Relaxed structures from a DFT study of Se on Si's site next to Se on Si's site in Si (Fd-3m)

They can include metastable forms, forms that only their symmetry keeps from distorting, and reference structures, such as a clean host or a free molecule. Many lattices were held, and may come from another functional. Learned potentials proposed many of the starting structures, and made any amorphous part.

A supercell with the defect (2 Se and 214 Si atoms, charge +2), relaxed in r2SCAN:
216
Lattice="16.3327 0 0 0 0 16.3327 0 -16.3327 0" pbc="T T T"
Si 6.117 -15.654 0.678
Si 0.68 -15.648 0.686
Si 11.558 -15.648 0.696
Si 3.403 -12.933 0.68
Si 8.842 -12.929 0.685
Si 14.286 -12.92 0.696
Si 0.683 -10.202 0.687
Si 6.125 -10.21 0.678
Si 11.567 -10.204 0.685
Si 3.408 -7.492 0.669
Si 8.848 -7.487 0.679
Si 14.291 -7.478 0.679
Si 0.682 -4.766 0.676
Si 6.131 -4.769 0.669
Si 11.57 -4.764 0.682
Si 3.405 -2.043 0.676
Si 8.84 -2.045 0.687
Si 14.286 -2.042 0.687
Si 4.763 -14.291 2.04
Si 15.651 -14.288 2.045
Si 2.042 -11.576 2.042
Si 7.485 -11.568 2.043
Si 4.766 -8.851 2.036
Si 15.65 -8.852 2.035
Si 10.208 -8.845 2.043
Si 2.047 -6.135 2.025
Si 7.491 -6.126 2.037
Si 12.93 -6.122 2.042
Si 4.775 -3.406 2.025
Si 10.216 -3.401 2.044
Si 15.653 -3.407 2.035
Si 2.047 -0.68 2.035
Si 7.492 -0.677 2.035
Si 12.928 -0.679 2.045
Si 10.202 -14.285 2.052
Si 12.925 -11.563 2.052
Si 3.406 -15.658 3.399
Si 8.849 -15.654 3.41
Si 14.288 -15.649 3.401
Si 0.68 -12.939 3.411
Si 6.127 -12.936 3.4
Si 11.566 -12.927 3.411
Si 3.409 -10.219 3.396
Si 8.849 -10.21 3.402
Si 14.292 -10.21 3.41
Si 0.693 -7.51 3.378
Si 6.132 -7.493 3.395
Si 11.574 -7.488 3.401
Si 3.421 -4.781 3.376
Si 8.858 -4.77 3.396
Si 14.297 -4.766 3.4
Si 6.149 -2.053 3.379
Si 0.688 -2.049 3.387
Si 11.578 -2.041 3.412
Si 15.652 -6.166 4.722
Si 2.059 -3.418 4.722
Si 4.805 -0.679 4.722
Si 15.659 -0.686 4.743
Si 2.049 -14.302 4.772
Si 7.487 -14.291 4.765
Si 12.932 -14.292 4.767
Si 4.768 -11.577 4.759
Si 10.207 -11.567 4.768
Si 15.654 -11.577 4.772
Si 2.047 -8.862 4.752
Si 7.491 -8.851 4.761
Si 12.931 -8.847 4.766
Si 4.774 -6.134 4.753
Si 10.217 -6.127 4.76
Si 7.502 -3.406 4.752
Si 12.943 -3.408 4.774
Si 10.218 -0.681 4.772
Si 0.729 -4.843 6.045
Si 3.481 -2.087 6.046
Si 0.666 -15.676 6.128
Si 6.129 -15.658 6.121
Si 11.579 -15.647 6.137
Si 3.402 -12.933 6.125
Si 8.847 -12.933 6.124
Si 14.285 -12.939 6.136
Si 0.682 -10.211 6.122
Si 6.132 -10.219 6.119
Si 11.571 -10.208 6.125
Si 3.421 -7.512 6.106
Si 8.858 -7.492 6.119
Si 14.297 -7.489 6.122
Si 6.151 -4.781 6.107
Si 11.573 -4.763 6.126
Si 8.851 -2.043 6.122
Si 14.316 -2.028 6.131
Si 15.655 -3.538 7.354
Si 2.173 -0.681 7.354
Si 4.755 -14.302 7.478
Si 10.206 -14.289 7.491
Si 15.668 -14.294 7.508
Si 2.046 -11.565 7.481
Si 7.485 -11.576 7.485
Si 12.928 -11.566 7.492
Si 4.776 -8.862 7.48
Si 15.653 -8.852 7.481
Si 10.216 -8.845 7.486
Si 2.059 -6.166 7.468
Si 7.502 -6.135 7.481
Si 12.942 -6.116 7.479
Si 4.805 -3.418 7.468
Si 10.207 -3.406 7.482
Si 7.492 -0.68 7.481
Si 12.936 -0.694 7.511
Se 0.899 -2.265 8.628
Si 8.841 -15.648 8.847
Si 14.159 -15.516 8.85
Si 6.116 -12.939 8.848
Si 11.527 -12.889 8.847
Si 3.406 -10.211 8.845
Si 8.841 -10.202 8.844
Si 14.287 -10.202 8.847
Si 0.688 -7.501 8.84
Si 6.149 -7.51 8.835
Si 11.577 -7.478 8.849
Si 3.483 -4.843 8.798
Si 8.851 -4.766 8.846
Si 6.14 -2.049 8.839
Si 3.399 -15.675 8.861
Si 0.676 -12.908 8.852
Si 14.314 -4.761 8.862
Si 11.549 -2.036 8.853
Si 2.019 -14.294 10.192
Si 7.482 -14.288 10.209
Si 4.756 -11.577 10.206
Si 15.645 -11.553 10.215
Si 10.184 -11.545 10.22
Si 2.046 -8.852 10.207
Si 7.492 -8.853 10.21
Si 12.927 -8.844 10.209
Si 4.806 -6.166 10.208
Si 10.217 -6.116 10.207
Si 15.657 -6.147 10.203
Si 2.174 -3.538 10.204
Si 7.492 -3.407 10.207
Si 12.934 -3.379 10.194
Si 4.784 -0.686 10.201
Si 10.192 -0.673 10.215
Si 12.85 -14.212 10.256
Se 15.433 -0.457 10.426
Si 0.665 -4.761 11.546
Si 3.397 -2.028 11.544
Si 6.126 -15.649 11.572
Si 11.528 -15.637 11.587
Si 3.391 -12.939 11.575
Si 8.831 -12.92 11.574
Si 14.273 -12.889 11.586
Si 0.68 -10.202 11.573
Si 6.117 -10.21 11.568
Si 11.557 -10.193 11.574
Si 3.405 -7.489 11.563
Si 8.848 -7.478 11.569
Si 14.287 -7.489 11.573
Si 6.127 -4.766 11.563
Si 11.577 -4.753 11.576
Si 8.84 -2.042 11.574
Si 0.677 -15.517 11.701
Si 14.16 -2.041 11.7
Si 4.76 -14.292 12.928
Si 10.182 -14.273 12.948
Si 2.036 -11.566 12.932
Si 7.475 -11.563 12.935
Si 12.912 -11.542 12.948
Si 4.761 -8.847 12.929
Si 10.201 -8.835 12.936
Si 15.651 -8.844 12.933
Si 2.048 -6.116 12.918
Si 7.485 -6.122 12.93
Si 12.931 -6.122 12.929
Si 4.754 -3.408 12.917
Si 10.204 -3.397 12.933
Si 15.666 -3.379 12.926
Si 2.017 -0.694 12.924
Si 7.482 -0.679 12.932
Si 15.604 -14.212 13.009
Si 12.851 -0.635 13.009
Si 3.39 -15.647 14.281
Si 8.831 -15.648 14.302
Si 14.273 -15.637 14.332
Si 0.681 -12.889 14.332
Si 6.116 -12.927 14.294
Si 11.559 -12.921 14.301
Si 3.402 -10.208 14.288
Si 8.842 -10.204 14.293
Si 14.286 -10.193 14.302
Si 0.679 -7.478 14.283
Si 6.126 -7.488 14.286
Si 11.565 -7.478 14.295
Si 3.401 -4.763 14.287
Si 8.846 -4.764 14.29
Si 14.284 -4.753 14.282
Si 0.674 -2.036 14.311
Si 6.115 -2.041 14.282
Si 11.527 -2.043 14.333
Si 2.042 -8.845 15.644
Si 4.767 -6.127 15.643
Si 15.653 -6.116 15.643
Si 7.484 -3.401 15.644
Si 4.755 -0.681 15.642
Si 2.036 -14.289 15.654
Si 7.475 -14.285 15.658
Si 12.912 -14.273 15.678
Si 4.759 -11.567 15.653
Si 10.201 -11.561 15.659
Si 15.64 -11.545 15.676
Si 7.484 -8.845 15.652
Si 12.924 -8.835 15.659
Si 10.206 -6.119 15.654
Si 2.045 -3.406 15.653
Si 12.927 -3.396 15.656
Si 10.184 -0.669 15.676
Si 15.645 -0.673 15.668
